Relaxed structures: Sc3Ru2Tl

In Sc3Ru2Tl, a fraction x of the Ru atoms was replaced by Ir. Every composition used one cell of 12 atoms with 4 of these sites, and the atoms and the lattice relaxed.

Sc3Ru2Tl (P4/mmm), relaxed in LDA (VASP):
{"group": "P4/mmm", "cell": {"a": 3.219, "c": 10.131}, "sites": [["Ru", "2h", 0.5, 0.5, 0.1563], ["Sc", "1a", 0, 0, 0], ["Sc", "2g", 0, 0, 0.297], ["Tl", "1d", 0.5, 0.5, 0.5]]}

Sc3Ru2Tl (P4/mmm), relaxed in r2SCAN+SOC (our DFT code):
{"group": "P4/mmm", "cell": {"a": 3.281, "c": 10.257}, "sites": [["Ru", "2h", 0.5, 0.5, 0.1574], ["Sc", "1a", 0, 0, 0], ["Sc", "2g", 0, 0, 0.2975], ["Tl", "1d", 0.5, 0.5, 0.5]]}

Sc3Ru2Tl (P4/mmm), relaxed in HISS (our DFT code):
{"group": "P4/mmm", "cell": {"a": 3.296, "c": 10.12}, "sites": [["Ru", "2h", 0.5, 0.5, 0.1592], ["Sc", "1a", 0, 0, 0], ["Sc", "2g", 0, 0, 0.2967], ["Tl", "1d", 0.5, 0.5, 0.5]]}

Sc6IrRu3Tl2 (I4mm), relaxed in PBEsol (our DFT code):
{"group": "I4mm", "cell": {"a": 4.57, "c": 20.767}, "sites": [["Ir", "2a", 0, 0, 0.0768], ["Ru", "2a", 0, 0, 0.4221], ["Ru", "2a", 0, 0, 0.5778], ["Ru", "2a", 0, 0, 0.9223], ["Sc", "4b", 0, 0.5, 0.1486], ["Sc", "4b", 0, 0.5, 0.352], ["Sc", "4b", 0, 0.5, 0.4988], ["Tl", "2a", 0, 0, 0.2523], ["Tl", "2a", 0, 0, 0.7497]]}

Sc6IrRu3Tl2 (I4mm), relaxed in SG4 (VASP):
{"group": "I4mm", "cell": {"a": 4.579, "c": 20.757}, "sites": [["Ir", "2a", 0, 0, 0.0769], ["Ru", "2a", 0, 0, 0.422], ["Ru", "2a", 0, 0, 0.5778], ["Ru", "2a", 0, 0, 0.9222], ["Sc", "4b", 0, 0.5, 0.1489], ["Sc", "4b", 0, 0.5, 0.3517], ["Sc", "4b", 0, 0.5, 0.4988], ["Tl", "2a", 0, 0, 0.2522], ["Tl", "2a", 0, 0, 0.7498]]}

Sc3IrRuTl (I4/mmm), relaxed in PBEsol (our DFT code):
{"group": "I4/mmm", "cell": {"a": 4.543, "c": 21.099}, "sites": [["Ir", "4e", 0, 0, 0.3267], ["Ru", "4e", 0, 0, 0.1724], ["Sc", "4d", 0, 0.5, 0.25], ["Sc", "8g", 0, 0.5, 0.1015], ["Tl", "2a", 0, 0, 0], ["Tl", "2b", 0, 0, 0.5]]}

Sc3IrRuTl (I4/mmm), relaxed in LDA (VASP):
{"group": "I4/mmm", "cell": {"a": 4.504, "c": 20.899}, "sites": [["Ir", "4e", 0, 0, 0.3268], ["Ru", "4e", 0, 0, 0.1723], ["Sc", "4d", 0, 0.5, 0.25], ["Sc", "8g", 0, 0.5, 0.1011], ["Tl", "2a", 0, 0, 0], ["Tl", "2b", 0, 0, 0.5]]}

Sc3IrRuTl (I4/mmm), relaxed in SG4 (VASP):
{"group": "I4/mmm", "cell": {"a": 4.552, "c": 21.084}, "sites": [["Ir", "4e", 0, 0, 0.3268], ["Ru", "4e", 0, 0, 0.1724], ["Sc", "4d", 0, 0.5, 0.25], ["Sc", "8g", 0, 0.5, 0.1013], ["Tl", "2a", 0, 0, 0], ["Tl", "2b", 0, 0, 0.5]]}

Sc3IrRuTl (I4/mmm), relaxed in r2SCAN+SOC (our DFT code):
{"group": "I4/mmm", "cell": {"a": 4.586, "c": 21.151}, "sites": [["Ir", "4e", 0, 0, 0.3271], ["Ru", "4e", 0, 0, 0.172], ["Sc", "4d", 0, 0.5, 0.25], ["Sc", "8g", 0, 0.5, 0.1012], ["Tl", "2a", 0, 0, 0], ["Tl", "2b", 0, 0, 0.5]]}

Sc3IrRuTl (I4/mmm), relaxed in HSE06 (our DFT code):
{"group": "I4/mmm", "cell": {"a": 4.591, "c": 21.14}, "sites": [["Ir", "4e", 0, 0, 0.3271], ["Ru", "4e", 0, 0, 0.1721], ["Sc", "4d", 0, 0.5, 0.25], ["Sc", "8g", 0, 0.5, 0.1022], ["Tl", "2a", 0, 0, 0], ["Tl", "2b", 0, 0, 0.5]]}

Sc3IrRuTl (I4/mmm), relaxed in HISS (our DFT code):
{"group": "I4/mmm", "cell": {"a": 4.59, "c": 21.01}, "sites": [["Ir", "4e", 0, 0, 0.3273], ["Ru", "4e", 0, 0, 0.1722], ["Sc", "4d", 0, 0.5, 0.25], ["Sc", "8g", 0, 0.5, 0.1018], ["Tl", "2a", 0, 0, 0], ["Tl", "2b", 0, 0, 0.5]]}

Sc6Ir3RuTl2 (I4mm), relaxed in PBEsol (our DFT code):
{"group": "I4mm", "cell": {"a": 4.478, "c": 21.869}, "sites": [["Ir", "2a", 0, 0, 0.076], ["Ir", "2a", 0, 0, 0.5755], ["Ir", "2a", 0, 0, 0.9241], ["Ru", "2a", 0, 0, 0.4238], ["Sc", "4b", 0, 0.5, 0.1482], ["Sc", "4b", 0, 0.5, 0.353], ["Sc", "4b", 0, 0.5, 0.4985], ["Tl", "2a", 0, 0, 0.2512], ["Tl", "2a", 0, 0, 0.7501]]}

Sc6Ir3RuTl2 (I4mm), relaxed in SG4 (VASP):
{"group": "I4mm", "cell": {"a": 4.485, "c": 21.849}, "sites": [["Ir", "2a", 0, 0, 0.0759], ["Ir", "2a", 0, 0, 0.5755], ["Ir", "2a", 0, 0, 0.9241], ["Ru", "2a", 0, 0, 0.4237], ["Sc", "4b", 0, 0.5, 0.1485], ["Sc", "4b", 0, 0.5, 0.3527], ["Sc", "4b", 0, 0.5, 0.4985], ["Tl", "2a", 0, 0, 0.2512], ["Tl", "2a", 0, 0, 0.7501]]}

Sc3Ir2Tl (P4/mmm), relaxed in r2SCAN (our DFT code):
{"group": "P4/mmm", "cell": {"a": 3.143, "c": 11.489}, "sites": [["Ir", "2h", 0.5, 0.5, 0.1487], ["Sc", "1a", 0, 0, 0], ["Sc", "2g", 0, 0, 0.2906], ["Tl", "1d", 0.5, 0.5, 0.5]]}

Sc3Ir2Tl (P4/mmm), relaxed in PBEsol (our DFT code):
{"group": "P4/mmm", "cell": {"a": 3.123, "c": 11.336}, "sites": [["Ir", "2h", 0.5, 0.5, 0.1493], ["Sc", "1a", 0, 0, 0], ["Sc", "2g", 0, 0, 0.2924], ["Tl", "1d", 0.5, 0.5, 0.5]]}

Sc3Ir2Tl (P4/mmm), relaxed in SG4 (VASP):
{"group": "P4/mmm", "cell": {"a": 3.125, "c": 11.351}, "sites": [["Ir", "2h", 0.5, 0.5, 0.1492], ["Sc", "1a", 0, 0, 0], ["Sc", "2g", 0, 0, 0.2927], ["Tl", "1d", 0.5, 0.5, 0.5]]}

Sc3Ir2Tl (P4/mmm), relaxed in r2SCAN+SOC (our DFT code):
{"group": "P4/mmm", "cell": {"a": 3.14, "c": 11.452}, "sites": [["Ir", "2h", 0.5, 0.5, 0.1492], ["Sc", "1a", 0, 0, 0], ["Sc", "2g", 0, 0, 0.292], ["Tl", "1d", 0.5, 0.5, 0.5]]}

Sc3Ir2Tl (P4/mmm), relaxed in HSE06 (our DFT code):
{"group": "P4/mmm", "cell": {"a": 3.13, "c": 11.591}, "sites": [["Ir", "2h", 0.5, 0.5, 0.1476], ["Sc", "1a", 0, 0, 0], ["Sc", "2g", 0, 0, 0.2884], ["Tl", "1d", 0.5, 0.5, 0.5]]}

Sc3Ir2Tl (P4/mmm), relaxed in HISS (our DFT code):
{"group": "P4/mmm", "cell": {"a": 3.124, "c": 11.575}, "sites": [["Ir", "2h", 0.5, 0.5, 0.1471], ["Sc", "1a", 0, 0, 0], ["Sc", "2g", 0, 0, 0.2879], ["Tl", "1d", 0.5, 0.5, 0.5]]}
